Relaxed structures from a DFT study of the Σ3 (44-5)/(-2-27)[1-10] asymmetric tilt grain boundary in CsCl-type RuAl

They can include metastable forms and reference structures, such as a clean host or a free molecule. Learned potentials proposed many of the starting structures, and made any amorphous part.

One form of the boundary (66 Al and 66 Ru atoms), relaxed in r2SCAN:
132
Lattice="4.2186 0 0 -2.1093 15.925 0.0019 2.1093 0.4721 26.4697" pbc="T T T"
Ru 1.055 7.963 0
Al 3.164 1.8 0.231
Ru -1.055 11.61 0.386
Al 1.055 5.454 0.553
Ru 1.055 15.218 0.811
Al -1.055 9.077 0.997
Ru 1.055 2.947 1.172
Al 1.055 12.703 1.415
Ru 3.164 6.54 1.588
Al 1.055 0.437 1.745
Ru 1.055 10.196 1.99
Al 3.164 4.017 2.195
Ru -1.055 13.845 2.355
Al 1.055 7.685 2.523
Ru 3.164 1.503 2.847
Al -1.055 11.324 2.933
Ru 1.055 5.152 3.157
Al 1.055 14.916 3.38
Ru 3.164 8.776 3.582
Al 1.055 2.648 3.679
Ru 1.055 12.425 4.021
Al 3.164 6.264 4.128
Ru 1.055 0.119 4.376
Al 1.055 9.992 4.523
Ru 3.164 3.807 4.885
Al -1.055 13.541 4.868
Ru 1.055 7.491 5.153
Al 3.164 1.226 5.414
Ru 3.164 11.036 5.563
Ru 1.055 5.268 5.757
Ru 1.055 14.637 6.039
Al 3.164 8.558 6.086
Al 1.055 2.829 6.415
Al 1.055 12.1 6.624
Ru 1.055 0.398 6.893
Al 3.164 4.932 7.206
Ru 1.055 9.486 7.195
Al -1.055 13.877 7.584
Ru 3.164 2.399 7.685
Al 1.055 6.981 7.875
Ru 3.164 11.368 8.077
Al 1.055 15.847 8.355
Ru 1.055 4.445 8.454
Al 3.164 8.907 8.759
Ru 1.055 13.324 8.861
Al 1.055 1.905 9.103
Ru 3.164 6.385 9.293
Al 1.055 10.842 9.497
Ru -1.055 15.314 9.698
Al 3.164 3.85 9.859
Ru 1.055 8.33 10.035
Al 3.164 12.812 10.288
Ru 3.164 1.35 10.471
Al 1.055 5.821 10.667
Ru 3.164 10.31 10.878
Al 1.055 14.751 11.059
Ru 1.055 3.314 11.254
Al 3.164 7.798 11.464
Ru 1.055 12.248 11.658
Al 1.055 0.801 11.853
Ru 3.164 5.269 12.045
Al 1.055 9.728 12.242
Ru 3.164 14.212 12.452
Al 3.164 2.757 12.638
Ru 1.055 7.218 12.836
Al 3.164 11.698 13.048
Ru 3.164 0.238 13.235
Al 1.055 4.702 13.422
Ru 3.164 9.182 13.634
Al 1.055 13.643 13.832
Ru 1.055 2.188 14.017
Al 3.164 6.672 14.228
Ru 1.055 11.131 14.425
Al 3.164 15.599 14.617
Ru 3.164 4.152 14.811
Al 1.055 8.603 15.006
Ru 3.164 13.087 15.216
Al 3.164 1.65 15.411
Ru 1.055 6.09 15.592
Al 3.164 10.579 15.803
Ru 1.055 15.05 15.998
Al 1.055 3.588 16.182
Ru 3.164 8.07 16.435
Al 1.055 12.55 16.611
Ru 5.273 1.087 16.772
Al 3.164 5.559 16.973
Ru 1.055 10.016 17.177
Al 3.164 14.496 17.366
Ru 3.164 3.077 17.609
Al 1.055 7.494 17.711
Ru 3.164 11.956 18.016
Al 3.164 0.553 18.115
Ru 1.055 5.032 18.393
Al 3.164 9.419 18.595
Ru 1.055 14.001 18.785
Al 5.273 2.523 18.886
Ru 3.164 6.914 19.275
Al 1.055 11.468 19.264
Ru 3.164 16.002 19.577
Al 3.164 4.3 19.846
Al 3.164 13.571 20.055
Ru 3.164 1.763 20.431
Al 1.055 7.843 20.384
Ru 3.164 11.132 20.713
Ru 1.055 5.364 20.907
Al 1.055 15.174 21.055
Ru 3.164 8.909 21.317
Al 5.273 2.859 21.602
Ru 1.055 12.593 21.585
Al 3.164 6.408 21.947
Ru 3.164 16.281 22.094
Al 1.055 10.136 22.341
Ru 3.164 3.975 22.448
Al 3.164 13.752 22.791
Ru 1.055 7.625 22.888
Al 3.164 1.484 23.09
Ru 3.164 11.248 23.313
Al 5.273 5.076 23.537
Ru 1.055 14.898 23.622
Al 3.164 8.716 23.947
Ru 5.273 2.555 24.114
Al 1.055 12.383 24.274
Ru 3.164 6.204 24.479
Al 3.164 15.963 24.725
Ru 1.055 9.861 24.882
Al 3.164 3.698 25.054
Ru 3.164 13.454 25.298
Al 5.273 7.323 25.473
Ru 3.164 1.182 25.658
Al 3.164 10.946 25.917
Ru 5.273 4.79 26.084
Al 1.055 14.6 26.239

One form of the boundary (69 Al and 69 Ru atoms), relaxed in r2SCAN:
138
Lattice="4.2186 0 0 -2.1093 15.925 -0.0048 0 1.1265 27.543" pbc="T T T"
Al -1.055 7.963 0
Ru 1.055 1.812 0.197
Al 1.055 11.606 0.377
Ru 3.164 5.444 0.595
Al -1.055 15.223 0.798
Ru 1.055 9.083 0.966
Al 3.164 2.931 1.205
Ru -1.055 12.712 1.38
Al 1.055 6.57 1.563
Ru 3.164 0.422 1.78
Al -1.055 10.176 1.985
Ru 1.055 4.049 2.176
Al 1.055 13.841 2.381
Ru 3.164 7.644 2.614
Al 1.055 1.538 2.755
Ru 1.055 11.332 2.924
Al 3.164 5.133 3.176
Al 1.055 8.823 3.445
Ru -1.055 14.945 3.38
Ru 3.164 2.631 3.823
Al -1.055 12.434 3.958
Ru 1.055 6.279 4.15
Al 1.055 16.064 4.342
Ru -1.055 9.887 4.634
Al 1.055 3.756 4.69
Ru 1.055 13.597 5.005
Al 3.164 7.382 5.216
Ru 1.055 1.222 5.386
Al 1.055 11.254 5.374
Ru 3.164 4.919 5.825
Al -1.055 14.588 5.928
Al 1.055 8.952 6.147
Al 3.164 2.427 6.393
Ru 1.055 6.642 6.701
Ru -1.055 11.819 6.67
Ru 1.055 15.826 6.991
Al 1.055 4.24 7.377
Ru -1.055 8.858 7.402
Al 1.055 13.305 7.548
Ru 1.055 1.751 7.847
Al 3.164 6.26 8.104
Ru 1.055 10.771 8.09
Al -1.055 15.255 8.545
Ru 3.164 3.698 8.636
Al 1.055 8.228 8.827
Ru -1.055 12.722 9.022
Al 3.164 1.217 9.277
Ru 1.055 5.717 9.467
Al -1.055 10.199 9.58
Ru 1.055 14.608 9.786
Al 1.055 3.218 10.067
Ru 3.164 7.685 10.205
Al 1.055 12.122 10.373
Ru 1.055 0.71 10.651
Al 3.164 5.156 10.821
Ru 1.055 9.646 10.959
Al -1.055 14.128 11.234
Ru 3.164 2.649 11.422
Al 1.055 7.138 11.608
Ru -1.055 11.594 11.76
Al 1.055 16.042 11.986
Ru 1.055 4.625 12.223
Al -1.055 9.08 12.376
Ru 1.055 13.535 12.563
Al 1.055 2.115 12.811
Ru 3.164 6.566 12.995
Al 1.055 11.023 13.147
Ru -1.055 15.515 13.383
Al 3.164 4.055 13.596
Ru 1.055 8.522 13.772
Al -1.055 12.988 13.948
Ru 3.164 1.528 14.161
Al 1.055 6.02 14.397
Ru -1.055 10.477 14.548
Al 1.055 14.928 14.732
Ru 1.055 3.508 14.98
Al 3.164 7.964 15.167
Ru 1.055 12.418 15.321
Al 1.055 1.001 15.557
Ru 3.164 5.449 15.783
Al 1.055 9.905 15.936
Ru -1.055 14.394 16.122
Al 3.164 2.915 16.31
Ru 1.055 7.397 16.585
Al -1.055 11.887 16.722
Ru 1.055 16.333 16.893
Al 1.055 4.922 17.17
Ru -1.055 9.358 17.338
Al 1.055 13.825 17.476
Ru 1.055 2.435 17.757
Al 3.164 6.845 17.964
Ru 1.055 11.326 18.077
Al -1.055 15.826 18.266
Ru 3.164 4.321 18.521
Al 1.055 8.815 18.716
Ru -1.055 13.345 18.907
Al 3.164 1.788 18.999
Al -1.055 10.784 19.44
Ru 1.055 6.272 19.453
Ru 1.055 15.292 19.696
Al 1.055 3.738 19.995
Ru 3.164 8.186 20.141
Al 1.055 12.803 20.166
Ru 1.055 1.217 20.553
Ru 1.055 10.401 20.843
Ru 3.164 5.224 20.873
Al -1.055 14.616 21.151
Al 1.055 8.091 21.397
Al 3.164 2.456 21.615
Ru -1.055 12.125 21.718
Al 1.055 5.789 22.169
Ru 1.055 15.821 22.157
Al -1.055 9.661 22.327
Ru 1.055 3.446 22.538
Ru 3.164 7.156 22.91
Al 1.055 13.287 22.853
Al 1.055 0.979 23.202
Ru 1.055 10.764 23.393
Al 3.164 4.609 23.585
Ru -1.055 14.412 23.721
Al 1.055 8.22 24.098
Ru 3.164 2.098 24.163
Al -1.055 11.91 24.368
Ru 1.055 5.712 24.619
Al 1.055 15.506 24.788
Ru -1.055 9.4 24.929
Al 1.055 3.203 25.162
Ru 1.055 12.994 25.368
Al 3.164 6.867 25.558
Ru -1.055 16.621 25.763
Al 1.055 10.474 25.98
Ru 3.164 4.331 26.164
Al -1.055 14.113 26.338
Ru 1.055 7.96 26.578
Al 3.164 1.821 26.745
Ru -1.055 11.599 26.948
Al 1.055 5.437 27.166
Ru 1.055 15.231 27.346

One form of the boundary (69 Al and 69 Ru atoms), relaxed in r2SCAN:
138
Lattice="4.2186 0 0 -2.1093 15.925 -0.0025 2.1093 6.1111 27.6343" pbc="T T T"
Ru 0 0 0
Al 0 9.793 0.19
Ru 2.109 3.617 0.42
Al 2.109 13.414 0.596
Ru 0 7.276 0.771
Al 2.109 1.108 1.014
Ru 2.109 10.904 1.167
Al 0 4.759 1.394
Ru 0 14.528 1.574
Al 2.109 8.381 1.796
Ru 0 2.237 1.97
Al 0 12.025 2.149
Ru 2.109 5.863 2.367
Al 2.109 15.645 2.548
Ru 0 9.519 2.75
Al 2.109 3.33 3.019
Ru 2.109 13.117 3.169
Al 0 6.989 3.321
Ru 0 16.718 3.632
Al 2.109 10.613 3.719
Ru 0 4.488 3.961
Al 0 14.218 4.151
Ru 2.109 8.103 4.36
Al 4.219 1.97 4.467
Ru 0 11.712 4.8
Al 2.109 5.586 4.936
Ru 2.109 15.331 5.153
Al 0 9.238 5.272
Ru 2.109 3.058 5.727
Al 2.109 12.808 5.687
Ru 0 6.807 5.938
Al 0 16.417 6.209
Al 4.219 4.446 6.39
Ru 2.109 10.303 6.358
Al 2.109 7.776 6.887
Ru 0 13.882 6.851
Al 4.219 2.048 7.215
Ru 0 11.446 7.394
Ru 2.109 15.572 7.694
Al 2.109 4.191 8.008
Ru 0 8.905 7.956
Al 2.109 13.173 8.412
Ru 0 17.618 8.474
Al 4.219 6.306 8.564
Ru 2.109 10.708 8.849
Ru 4.219 3.742 9.178
Al 0 15.175 9.179
Al 2.109 8.242 9.53
Ru 0 12.646 9.686
Al 2.109 17.117 9.892
Ru 2.109 5.711 9.999
Al 0 10.155 10.312
Ru 2.109 14.613 10.512
Al 2.109 3.173 10.633
Ru 4.219 7.64 10.769
Al 2.109 12.133 11.103
Ru 0 16.606 11.285
Al 4.219 5.133 11.384
Ru 2.109 9.634 11.637
Al 0 14.109 11.908
Ru 2.109 18.555 12.039
Al 2.109 7.105 12.19
Ru 0 11.59 12.447
Al 2.109 16.052 12.672
Ru 2.109 4.58 12.799
Al 4.219 9.046 12.992
Ru 2.109 13.544 13.274
Al 0 18.003 13.44
Ru 4.219 6.532 13.563
Al 2.109 11.016 13.818
Ru 0 15.5 14.072
Al 4.219 4.029 14.195
Ru 2.109 8.488 14.362
Al 0 12.986 14.644
Ru 2.109 17.452 14.836
Al 2.109 5.98 14.963
Ru 4.219 10.442 15.188
Al 2.109 14.927 15.445
Ru 2.109 3.477 15.596
Al 4.219 7.923 15.727
Ru 2.109 12.397 15.998
Al 0 16.899 16.252
Ru 4.219 5.426 16.35
Al 2.109 9.899 16.532
Ru 0 14.392 16.866
Al 2.109 18.859 17.003
Ru 2.109 7.419 17.124
Al 4.219 11.876 17.323
Ru 2.109 16.321 17.636
Al 2.109 4.915 17.744
Ru 4.219 9.386 17.949
Al 2.109 13.79 18.105
Al 4.219 6.857 18.456
Ru 0 18.29 18.457
Ru 2.109 11.324 18.787
Al 0 15.726 19.072
Ru 4.219 4.414 19.161
Al 2.109 8.859 19.223
Al 2.109 17.841 19.627
Ru 4.219 13.127 19.68
Ru 2.109 6.46 19.942
Ru 4.219 10.586 20.241
Al 0 19.984 20.421
Al 2.109 14.256 20.749
Ru 4.219 8.15 20.784
Al 0 17.586 21.245
Ru 2.109 11.728 21.277
Al 4.219 5.615 21.426
Ru 4.219 15.225 21.697
Al 2.109 9.224 21.949
Ru 2.109 18.974 21.908
Al 4.219 12.794 22.364
Ru 2.109 6.701 22.482
Al 2.109 16.446 22.7
Ru 4.219 10.32 22.835
Al 0 20.062 23.169
Ru 2.109 13.929 23.275
Al 4.219 7.814 23.484
Ru 4.219 17.544 23.675
Al 2.109 11.419 23.916
Ru 4.219 5.314 24.004
Al 4.219 15.043 24.314
Ru 2.109 8.915 24.467
Al 2.109 18.702 24.616
Ru 4.219 12.513 24.885
Al 2.109 6.387 25.087
Ru 2.109 16.169 25.268
Al 4.219 10.007 25.486
Ru 4.219 19.795 25.665
Al 2.109 13.651 25.839
Ru 4.219 7.504 26.061
Al 4.219 17.273 26.242
Ru 2.109 11.128 26.468
Al 2.109 20.924 26.621
Ru 4.219 14.756 26.864
Al 2.109 8.618 27.039
Ru 2.109 18.415 27.215
Al 4.219 12.239 27.445
